Relaxed structures from a DFT study of MoCp2 adsorbed on Mo/N-terminated β-Mo2N(001)

They can include metastable forms and reference structures, such as a clean host or a free molecule. Learned potentials proposed many of the starting structures, and made any amorphous part.

A slab (10 C, 10 H, 109 Mo and 54 N atoms), relaxed in rev-vdW-DF2 with the first 108 atoms held:
183
Lattice="12.7318 0 0 0 12.7318 0 0 0 27.5" pbc="T T F"
Mo 2.132 0 6
Mo 6.376 0 6
Mo 10.62 0 6
Mo 2.132 4.244 6
Mo 6.376 4.244 6
Mo 10.62 4.244 6
Mo 2.132 8.488 6
Mo 6.376 8.488 6
Mo 10.62 8.488 6
N 0.01 0 6.094
N 4.254 0 6.094
N 8.498 0 6.094
N 0.01 4.244 6.094
N 4.254 4.244 6.094
N 8.498 4.244 6.094
N 0.01 8.488 6.094
N 4.254 8.488 6.094
N 8.498 8.488 6.094
Mo 0.01 2.122 6.189
Mo 4.254 2.122 6.189
Mo 8.498 2.122 6.189
Mo 0.01 6.366 6.189
Mo 4.254 6.366 6.189
Mo 8.498 6.366 6.189
Mo 0.01 10.61 6.189
Mo 4.254 10.61 6.189
Mo 8.498 10.61 6.189
Mo 2.132 2.122 7.997
Mo 6.376 2.122 7.997
Mo 10.62 2.122 7.997
Mo 2.132 6.366 7.997
Mo 6.376 6.366 7.997
Mo 10.62 6.366 7.997
Mo 2.132 10.61 7.997
Mo 6.376 10.61 7.997
Mo 10.62 10.61 7.997
N 2.132 0 8.091
N 6.376 0 8.091
N 10.62 0 8.091
N 2.132 4.244 8.091
N 6.376 4.244 8.091
N 10.62 4.244 8.091
N 2.132 8.488 8.091
N 6.376 8.488 8.091
N 10.62 8.488 8.091
Mo 0.01 0 8.185
Mo 4.254 0 8.185
Mo 8.498 0 8.185
Mo 0.01 4.244 8.185
Mo 4.254 4.244 8.185
Mo 8.498 4.244 8.185
Mo 0.01 8.488 8.185
Mo 4.254 8.488 8.185
Mo 8.498 8.488 8.185
Mo 0.01 2.122 9.993
Mo 4.254 2.122 9.993
Mo 8.498 2.122 9.993
Mo 0.01 6.366 9.993
Mo 4.254 6.366 9.993
Mo 8.498 6.366 9.993
Mo 0.01 10.61 9.993
Mo 4.254 10.61 9.993
Mo 8.498 10.61 9.993
N 2.132 2.122 10.088
N 6.376 2.122 10.088
N 10.62 2.122 10.088
N 2.132 6.366 10.088
N 6.376 6.366 10.088
N 10.62 6.366 10.088
N 2.132 10.61 10.088
N 6.376 10.61 10.088
N 10.62 10.61 10.088
Mo 2.132 0 10.182
Mo 6.376 0 10.182
Mo 10.62 0 10.182
Mo 2.132 4.244 10.182
Mo 6.376 4.244 10.182
Mo 10.62 4.244 10.182
Mo 2.132 8.488 10.182
Mo 6.376 8.488 10.182
Mo 10.62 8.488 10.182
Mo 0.01 0 11.99
Mo 4.254 0 11.99
Mo 8.498 0 11.99
Mo 0.01 4.244 11.99
Mo 4.254 4.244 11.99
Mo 8.498 4.244 11.99
Mo 0.01 8.488 11.99
Mo 4.254 8.488 11.99
Mo 8.498 8.488 11.99
N 0.01 2.122 12.084
N 4.254 2.122 12.084
N 8.498 2.122 12.084
N 0.01 6.366 12.084
N 4.254 6.366 12.084
N 8.498 6.366 12.084
N 0.01 10.61 12.084
N 4.254 10.61 12.084
N 8.498 10.61 12.084
Mo 2.132 2.122 12.178
Mo 6.376 2.122 12.178
Mo 10.62 2.122 12.178
Mo 2.132 6.366 12.178
Mo 6.376 6.366 12.178
Mo 10.62 6.366 12.178
Mo 2.132 10.61 12.178
Mo 6.376 10.61 12.178
Mo 10.62 10.61 12.178
N 0.005 4.242 14.045
N 4.25 4.246 14.05
N 4.25 8.487 14.039
N 0.007 0.001 14.057
Mo 2.131 0.017 14.092
N 4.248 0.008 14.054
Mo 2.131 4.236 14.138
N 8.493 4.246 14.052
Mo 10.613 4.246 14.133
Mo 6.375 4.261 14.143
Mo 2.121 8.444 14.085
N 0.005 8.485 14.058
N 8.498 8.492 14.057
N 8.497 12.725 14.052
Mo 6.358 8.499 14.165
Mo 10.632 8.509 14.168
Mo 4.347 10.621 14.205
Mo 8.489 10.616 14.236
Mo 12.68 10.604 14.249
Mo 6.355 12.728 14.153
Mo 10.642 12.704 14.166
Mo 0.035 2.121 14.252
Mo 4.238 2.115 14.251
Mo 8.49 2.126 14.253
Mo 0.024 6.357 14.252
Mo 4.23 6.367 14.253
Mo 8.483 6.371 14.259
Mo 8.536 0.055 16.042
Mo 2.125 2.11 15.966
Mo 10.616 2.144 15.959
Mo 6.382 2.156 15.957
Mo 0.028 4.234 16.035
Mo 4.243 4.239 16.039
Mo 8.493 4.246 16.05
Mo 2.112 6.346 15.969
Mo 10.607 6.35 15.965
Mo 6.36 6.371 15.978
Mo 8.488 8.464 16.048
Mo 6.332 10.621 16
Mo 12.689 8.54 16.11
Mo 4.25 8.561 16.068
Mo 2.164 10.6 16.118
Mo 10.633 10.608 16.056
Mo 4.339 12.623 16.136
Mo 12.725 12.654 16.11
N 2.176 0.057 16.173
N 2.113 8.379 16.179
N 10.626 0.048 16.308
N 6.463 0.068 16.279
N 2.132 4.221 16.316
N 10.625 4.246 16.294
N 6.368 4.267 16.307
N 10.578 8.446 16.312
N 6.385 8.485 16.312
C 3.761 10.075 17.747
C 4.846 11.081 17.814
Mo 0.226 10.599 17.88
H 3.98 9.024 18.141
H 9.749 10.669 18.057
H 5.891 10.752 18.099
C 2.555 10.705 18.399
C 10.761 10.641 18.534
C 4.331 12.237 18.559
H 11.146 0.098 18.943
H 4.935 0.335 18.924
H 11.031 8.434 18.93
C 3.016 11.983 18.927
C 11.349 9.455 19.115
H 1.981 10.035 19.085
C 11.418 11.793 19.116
H 2.388 12.666 19.498
C 12.35 9.88 20.029
C 12.398 11.309 20.029
H 0.254 9.22 20.618
H 0.337 11.923 20.626

A slab (10 C, 10 H, 109 Mo and 54 N atoms), relaxed in rev-vdW-DF2 with the first 108 atoms held:
183
Lattice="12.7318 0 0 0 12.7318 0 0 0 27.5" pbc="T T F"
Mo 2.132 0 6
Mo 6.376 0 6
Mo 10.62 0 6
Mo 2.132 4.244 6
Mo 6.376 4.244 6
Mo 10.62 4.244 6
Mo 2.132 8.488 6
Mo 6.376 8.488 6
Mo 10.62 8.488 6
N 0.01 0 6.094
N 4.254 0 6.094
N 8.498 0 6.094
N 0.01 4.244 6.094
N 4.254 4.244 6.094
N 8.498 4.244 6.094
N 0.01 8.488 6.094
N 4.254 8.488 6.094
N 8.498 8.488 6.094
Mo 0.01 2.122 6.189
Mo 4.254 2.122 6.189
Mo 8.498 2.122 6.189
Mo 0.01 6.366 6.189
Mo 4.254 6.366 6.189
Mo 8.498 6.366 6.189
Mo 0.01 10.61 6.189
Mo 4.254 10.61 6.189
Mo 8.498 10.61 6.189
Mo 2.132 2.122 7.997
Mo 6.376 2.122 7.997
Mo 10.62 2.122 7.997
Mo 2.132 6.366 7.997
Mo 6.376 6.366 7.997
Mo 10.62 6.366 7.997
Mo 2.132 10.61 7.997
Mo 6.376 10.61 7.997
Mo 10.62 10.61 7.997
N 2.132 0 8.091
N 6.376 0 8.091
N 10.62 0 8.091
N 2.132 4.244 8.091
N 6.376 4.244 8.091
N 10.62 4.244 8.091
N 2.132 8.488 8.091
N 6.376 8.488 8.091
N 10.62 8.488 8.091
Mo 0.01 0 8.185
Mo 4.254 0 8.185
Mo 8.498 0 8.185
Mo 0.01 4.244 8.185
Mo 4.254 4.244 8.185
Mo 8.498 4.244 8.185
Mo 0.01 8.488 8.185
Mo 4.254 8.488 8.185
Mo 8.498 8.488 8.185
Mo 0.01 2.122 9.993
Mo 4.254 2.122 9.993
Mo 8.498 2.122 9.993
Mo 0.01 6.366 9.993
Mo 4.254 6.366 9.993
Mo 8.498 6.366 9.993
Mo 0.01 10.61 9.993
Mo 4.254 10.61 9.993
Mo 8.498 10.61 9.993
N 2.132 2.122 10.088
N 6.376 2.122 10.088
N 10.62 2.122 10.088
N 2.132 6.366 10.088
N 6.376 6.366 10.088
N 10.62 6.366 10.088
N 2.132 10.61 10.088
N 6.376 10.61 10.088
N 10.62 10.61 10.088
Mo 2.132 0 10.182
Mo 6.376 0 10.182
Mo 10.62 0 10.182
Mo 2.132 4.244 10.182
Mo 6.376 4.244 10.182
Mo 10.62 4.244 10.182
Mo 2.132 8.488 10.182
Mo 6.376 8.488 10.182
Mo 10.62 8.488 10.182
Mo 0.01 0 11.99
Mo 4.254 0 11.99
Mo 8.498 0 11.99
Mo 0.01 4.244 11.99
Mo 4.254 4.244 11.99
Mo 8.498 4.244 11.99
Mo 0.01 8.488 11.99
Mo 4.254 8.488 11.99
Mo 8.498 8.488 11.99
N 0.01 2.122 12.084
N 4.254 2.122 12.084
N 8.498 2.122 12.084
N 0.01 6.366 12.084
N 4.254 6.366 12.084
N 8.498 6.366 12.084
N 0.01 10.61 12.084
N 4.254 10.61 12.084
N 8.498 10.61 12.084
Mo 2.132 2.122 12.178
Mo 6.376 2.122 12.178
Mo 10.62 2.122 12.178
Mo 2.132 6.366 12.178
Mo 6.376 6.366 12.178
Mo 10.62 6.366 12.178
Mo 2.132 10.61 12.178
Mo 6.376 10.61 12.178
Mo 10.62 10.61 12.178
N 0.01 0.001 14.04
N 4.255 0.003 14.043
N 4.245 4.244 14.045
N 4.255 8.497 14.025
N 8.498 0 14.059
Mo 10.619 0.001 14.141
Mo 2.148 4.239 14.131
N 8.484 4.249 14.064
N 0.016 4.25 14.059
Mo 10.63 4.259 14.148
N 0.019 8.482 14.058
Mo 2.141 8.513 14.137
Mo 6.36 8.491 14.143
N 8.499 8.485 14.061
Mo 2.129 12.687 14.098
Mo 6.376 12.721 14.146
Mo 6.335 4.239 14.173
Mo 4.275 6.355 14.23
Mo 8.546 6.363 14.249
Mo 10.621 8.471 14.155
Mo 0.018 2.141 14.259
Mo 4.276 2.139 14.253
Mo 8.491 2.121 14.258
Mo 12.697 6.363 14.263
Mo 0.039 10.612 14.262
Mo 4.234 10.617 14.251
Mo 8.479 10.606 14.257
Mo 10.593 2.107 15.938
Mo 4.253 0.014 16.028
Mo 2.154 2.122 15.998
Mo 6.392 2.093 15.977
Mo 6.336 6.359 15.994
Mo 10.617 6.377 15.976
Mo 2.134 10.642 15.991
Mo 6.379 10.601 15.976
Mo 10.616 10.617 15.96
Mo 0.014 12.722 16.023
Mo 8.551 4.232 16.055
Mo 12.643 4.258 16.112
Mo 2.219 6.41 16.142
Mo 4.244 8.429 16.057
Mo 8.511 8.51 16.055
Mo 12.679 8.504 16.052
Mo 8.482 12.72 16.056
N 2.172 4.293 16.229
Mo 4.362 4.364 16.186
N 2.133 0.019 16.292
N 10.619 0 16.306
N 6.49 4.161 16.314
N 6.386 8.498 16.276
N 10.594 8.489 16.345
N 2.06 8.59 16.26
N 6.362 12.708 16.318
N 10.612 4.243 16.373
C 3.833 6.986 17.743
C 4.876 5.932 17.767
H 5.958 6.21 18.024
Mo 1.639 3.657 18.125
H 4.1 8.055 18.082
H 12.215 1.397 18.195
C 2.637 6.443 18.393
C 4.335 4.769 18.473
C 0.11 1.995 18.858
H 1.911 7.094 18.885
H 4.974 4.065 19.009
C 3.003 5.142 19.006
H 1.954 0.739 19.072
C 1.41 1.647 19.317
H 11.51 3.751 19.282
C 12.461 3.245 19.425
H 2.903 5.094 20.098
C 1.83 2.679 20.207
C 0.793 3.657 20.277
H 2.786 2.717 20.725
H 0.817 4.575 20.858

A slab (10 C, 10 H, 109 Mo and 54 N atoms), relaxed in rev-vdW-DF2 with the first 108 atoms held:
183
Lattice="12.7318 0 0 0 12.7318 0 0 0 27.5" pbc="T T F"
Mo 2.132 0 6
Mo 6.376 0 6
Mo 10.62 0 6
Mo 2.132 4.244 6
Mo 6.376 4.244 6
Mo 10.62 4.244 6
Mo 2.132 8.488 6
Mo 6.376 8.488 6
Mo 10.62 8.488 6
N 0.01 0 6.094
N 4.254 0 6.094
N 8.498 0 6.094
N 0.01 4.244 6.094
N 4.254 4.244 6.094
N 8.498 4.244 6.094
N 0.01 8.488 6.094
N 4.254 8.488 6.094
N 8.498 8.488 6.094
Mo 0.01 2.122 6.189
Mo 4.254 2.122 6.189
Mo 8.498 2.122 6.189
Mo 0.01 6.366 6.189
Mo 4.254 6.366 6.189
Mo 8.498 6.366 6.189
Mo 0.01 10.61 6.189
Mo 4.254 10.61 6.189
Mo 8.498 10.61 6.189
Mo 2.132 2.122 7.997
Mo 6.376 2.122 7.997
Mo 10.62 2.122 7.997
Mo 2.132 6.366 7.997
Mo 6.376 6.366 7.997
Mo 10.62 6.366 7.997
Mo 2.132 10.61 7.997
Mo 6.376 10.61 7.997
Mo 10.62 10.61 7.997
N 2.132 0 8.091
N 6.376 0 8.091
N 10.62 0 8.091
N 2.132 4.244 8.091
N 6.376 4.244 8.091
N 10.62 4.244 8.091
N 2.132 8.488 8.091
N 6.376 8.488 8.091
N 10.62 8.488 8.091
Mo 0.01 0 8.185
Mo 4.254 0 8.185
Mo 8.498 0 8.185
Mo 0.01 4.244 8.185
Mo 4.254 4.244 8.185
Mo 8.498 4.244 8.185
Mo 0.01 8.488 8.185
Mo 4.254 8.488 8.185
Mo 8.498 8.488 8.185
Mo 0.01 2.122 9.993
Mo 4.254 2.122 9.993
Mo 8.498 2.122 9.993
Mo 0.01 6.366 9.993
Mo 4.254 6.366 9.993
Mo 8.498 6.366 9.993
Mo 0.01 10.61 9.993
Mo 4.254 10.61 9.993
Mo 8.498 10.61 9.993
N 2.132 2.122 10.088
N 6.376 2.122 10.088
N 10.62 2.122 10.088
N 2.132 6.366 10.088
N 6.376 6.366 10.088
N 10.62 6.366 10.088
N 2.132 10.61 10.088
N 6.376 10.61 10.088
N 10.62 10.61 10.088
Mo 2.132 0 10.182
Mo 6.376 0 10.182
Mo 10.62 0 10.182
Mo 2.132 4.244 10.182
Mo 6.376 4.244 10.182
Mo 10.62 4.244 10.182
Mo 2.132 8.488 10.182
Mo 6.376 8.488 10.182
Mo 10.62 8.488 10.182
Mo 0.01 0 11.99
Mo 4.254 0 11.99
Mo 8.498 0 11.99
Mo 0.01 4.244 11.99
Mo 4.254 4.244 11.99
Mo 8.498 4.244 11.99
Mo 0.01 8.488 11.99
Mo 4.254 8.488 11.99
Mo 8.498 8.488 11.99
N 0.01 2.122 12.084
N 4.254 2.122 12.084
N 8.498 2.122 12.084
N 0.01 6.366 12.084
N 4.254 6.366 12.084
N 8.498 6.366 12.084
N 0.01 10.61 12.084
N 4.254 10.61 12.084
N 8.498 10.61 12.084
Mo 2.132 2.122 12.178
Mo 6.376 2.122 12.178
Mo 10.62 2.122 12.178
Mo 2.132 6.366 12.178
Mo 6.376 6.366 12.178
Mo 10.62 6.366 12.178
Mo 2.132 10.61 12.178
Mo 6.376 10.61 12.178
Mo 10.62 10.61 12.178
N 0.015 4.246 14.047
N 8.499 8.482 14.039
N 8.493 12.723 14.034
N 0.012 0.005 14.057
Mo 10.618 0.015 14.077
Mo 2.14 4.241 14.137
N 4.258 4.247 14.054
Mo 6.377 4.245 14.14
N 8.502 4.23 14.051
Mo 10.621 4.243 14.135
Mo 10.627 8.42 14.067
N 0.014 8.484 14.058
N 4.248 8.495 14.056
Mo 6.386 8.491 14.149
N 4.245 12.727 14.052
Mo 6.385 12.724 14.139
Mo 0.011 2.125 14.249
Mo 8.519 6.353 14.242
Mo 2.115 8.512 14.179
Mo 4.255 10.61 14.239
Mo 8.388 10.624 14.229
Mo 2.114 12.708 14.175
Mo 4.253 2.125 14.26
Mo 8.51 2.106 14.263
Mo 4.263 6.37 14.261
Mo 12.727 6.362 14.252
Mo 0.055 10.609 14.254
Mo 4.241 0.034 16.044
Mo 2.136 2.137 15.968
Mo 6.371 2.144 15.969
Mo 10.65 2.14 15.953
Mo 0.008 4.241 16.037
Mo 8.513 4.237 16.042
Mo 2.143 6.356 15.969
Mo 6.393 6.363 15.972
Mo 10.636 6.355 15.964
Mo 4.255 8.456 16.049
Mo 6.474 10.622 16.024
Mo 10.56 10.606 16.036
Mo 8.493 0.038 16.109
N 10.618 0.08 16.147
Mo 4.251 4.247 16.053
Mo 8.486 8.52 16.069
Mo 0.043 8.555 16.111
Mo 2.093 10.61 16.07
Mo 0.029 12.667 16.108
N 10.621 8.397 16.163
N 2.146 0.041 16.32
N 6.336 0.044 16.256
N 2.13 4.246 16.302
N 10.627 4.239 16.31
N 6.386 4.255 16.299
N 2.158 8.449 16.327
N 6.35 8.468 16.289
C 8.824 9.86 17.851
Mo 12.41 10.611 17.877
H 2.886 10.648 18.107
C 7.547 10.602 18.079
C 9.988 10.769 18.181
H 8.9 8.81 18.257
C 7.95 11.949 18.476
C 9.327 12.072 18.487
C 1.864 10.641 18.562
H 6.763 10.095 18.662
H 9.875 0.224 18.814
H 7.256 12.728 18.795
H 1.507 0.11 18.931
H 1.555 8.445 18.99
H 10.629 10.364 19.023
C 1.243 9.474 19.145
C 1.214 11.812 19.112
C 0.226 9.929 20.032
C 0.208 11.361 20.012
H 12.303 9.291 20.622
H 12.264 11.997 20.579

A slab (108 Mo and 54 N atoms), relaxed in rev-vdW-DF2 with the first 108 atoms held:
162
Lattice="12.7318 0 0 0 12.7318 0 0 0 22.5" pbc="T T F"
Mo 2.132 0 6
Mo 6.376 0 6
Mo 10.62 0 6
Mo 2.132 4.244 6
Mo 6.376 4.244 6
Mo 10.62 4.244 6
Mo 2.132 8.488 6
Mo 6.376 8.488 6
Mo 10.62 8.488 6
N 0.01 0 6.094
N 4.254 0 6.094
N 8.498 0 6.094
N 0.01 4.244 6.094
N 4.254 4.244 6.094
N 8.498 4.244 6.094
N 0.01 8.488 6.094
N 4.254 8.488 6.094
N 8.498 8.488 6.094
Mo 0.01 2.122 6.189
Mo 4.254 2.122 6.189
Mo 8.498 2.122 6.189
Mo 0.01 6.366 6.189
Mo 4.254 6.366 6.189
Mo 8.498 6.366 6.189
Mo 0.01 10.61 6.189
Mo 4.254 10.61 6.189
Mo 8.498 10.61 6.189
Mo 2.132 2.122 7.997
Mo 6.376 2.122 7.997
Mo 10.62 2.122 7.997
Mo 2.132 6.366 7.997
Mo 6.376 6.366 7.997
Mo 10.62 6.366 7.997
Mo 2.132 10.61 7.997
Mo 6.376 10.61 7.997
Mo 10.62 10.61 7.997
N 2.132 0 8.091
N 6.376 0 8.091
N 10.62 0 8.091
N 2.132 4.244 8.091
N 6.376 4.244 8.091
N 10.62 4.244 8.091
N 2.132 8.488 8.091
N 6.376 8.488 8.091
N 10.62 8.488 8.091
Mo 0.01 0 8.185
Mo 4.254 0 8.185
Mo 8.498 0 8.185
Mo 0.01 4.244 8.185
Mo 4.254 4.244 8.185
Mo 8.498 4.244 8.185
Mo 0.01 8.488 8.185
Mo 4.254 8.488 8.185
Mo 8.498 8.488 8.185
Mo 0.01 2.122 9.993
Mo 4.254 2.122 9.993
Mo 8.498 2.122 9.993
Mo 0.01 6.366 9.993
Mo 4.254 6.366 9.993
Mo 8.498 6.366 9.993
Mo 0.01 10.61 9.993
Mo 4.254 10.61 9.993
Mo 8.498 10.61 9.993
N 2.132 2.122 10.088
N 6.376 2.122 10.088
N 10.62 2.122 10.088
N 2.132 6.366 10.088
N 6.376 6.366 10.088
N 10.62 6.366 10.088
N 2.132 10.61 10.088
N 6.376 10.61 10.088
N 10.62 10.61 10.088
Mo 2.132 0 10.182
Mo 6.376 0 10.182
Mo 10.62 0 10.182
Mo 2.132 4.244 10.182
Mo 6.376 4.244 10.182
Mo 10.62 4.244 10.182
Mo 2.132 8.488 10.182
Mo 6.376 8.488 10.182
Mo 10.62 8.488 10.182
Mo 0.01 0 11.99
Mo 4.254 0 11.99
Mo 8.498 0 11.99
Mo 0.01 4.244 11.99
Mo 4.254 4.244 11.99
Mo 8.498 4.244 11.99
Mo 0.01 8.488 11.99
Mo 4.254 8.488 11.99
Mo 8.498 8.488 11.99
N 0.01 2.122 12.084
N 4.254 2.122 12.084
N 8.498 2.122 12.084
N 0.01 6.366 12.084
N 4.254 6.366 12.084
N 8.498 6.366 12.084
N 0.01 10.61 12.084
N 4.254 10.61 12.084
N 8.498 10.61 12.084
Mo 2.132 2.122 12.178
Mo 6.376 2.122 12.178
Mo 10.62 2.122 12.178
Mo 2.132 6.366 12.178
Mo 6.376 6.366 12.178
Mo 10.62 6.366 12.178
Mo 2.132 10.61 12.178
Mo 6.376 10.61 12.178
Mo 10.62 10.61 12.178
N 0.009 0.001 14.058
Mo 2.131 0.001 14.149
N 4.253 0.001 14.059
Mo 6.376 0.001 14.149
N 8.497 0.001 14.058
Mo 10.619 0.001 14.148
N 0.012 4.245 14.059
Mo 2.133 4.245 14.149
N 4.256 4.245 14.059
Mo 6.377 4.245 14.148
N 8.499 4.245 14.058
Mo 10.62 4.244 14.149
N 0.01 8.489 14.058
Mo 2.132 8.488 14.148
N 4.253 8.489 14.058
Mo 6.375 8.488 14.148
N 8.497 8.489 14.059
Mo 10.62 8.49 14.148
Mo 0.009 2.123 14.262
Mo 4.254 2.122 14.262
Mo 8.498 2.122 14.262
Mo 0.011 6.366 14.262
Mo 4.255 6.366 14.262
Mo 8.496 6.366 14.262
Mo 0.008 10.61 14.262
Mo 4.253 10.61 14.262
Mo 8.499 10.61 14.262
Mo 2.132 2.122 15.967
Mo 6.376 2.123 15.968
Mo 10.62 2.123 15.968
Mo 2.132 6.367 15.968
Mo 6.376 6.366 15.969
Mo 10.62 6.366 15.967
Mo 2.132 10.61 15.967
Mo 6.375 10.611 15.967
Mo 10.62 10.611 15.968
Mo 0.01 0 16.057
Mo 4.253 0 16.058
Mo 8.497 0 16.057
Mo 0.011 4.245 16.058
Mo 4.253 4.244 16.058
Mo 8.498 4.245 16.057
Mo 0.009 8.488 16.058
Mo 4.254 8.489 16.057
Mo 8.498 8.488 16.058
N 2.131 0.001 16.312
N 6.375 0.001 16.312
N 10.619 0.001 16.311
N 2.131 4.245 16.313
N 6.375 4.245 16.311
N 10.62 4.245 16.312
N 2.132 8.489 16.311
N 6.376 8.489 16.312
N 10.62 8.488 16.312
